Relaxed structures from a DFT study of the gas-phase oxidative addition Ru(CO)4 + NH3 → RuH(NH2)(CO)4

They can include metastable forms and fragments. Learned potentials proposed many of the starting structures.

A free molecule (4 C, 3 H, 1 N, 4 O and 1 Ru atoms, singlet), relaxed in ωB97X-D3(BJ):
13
pbc="F F F"
Ru -0.085 -0.214 -0.207
C 1.744 -0.493 -0.876
O 2.801 -0.546 -1.276
C -0.85 -1.78 -1.031
O -1.321 -2.679 -1.548
C 0.228 -1.007 1.596
O 0.419 -1.438 2.628
C -1.78 0.642 0.191
O -2.731 1.228 0.393
H -0.27 0.547 -1.63
N 0.817 1.574 0.473
H 0.528 2.345 -0.119
H 0.499 1.821 1.405

The reactants' complex (4 C, 3 H, 1 N, 4 O and 1 Ru atoms, singlet), relaxed in ωB97X-D3(BJ):
13
pbc="F F F"
Ru -0.137 -0.372 -0.09
C 1.315 -0.556 -1.37
O 2.167 -0.68 -2.128
C -1.825 0.417 -0.643
O -2.826 0.869 -0.972
C 0.137 -0.879 1.767
O 0.293 -1.192 2.859
C -0.765 -2.091 -0.503
O -1.147 -3.14 -0.754
N 0.605 1.654 0.398
H 0.6 2.253 -0.42
H 1.555 1.623 0.751
H 0.028 2.096 1.106
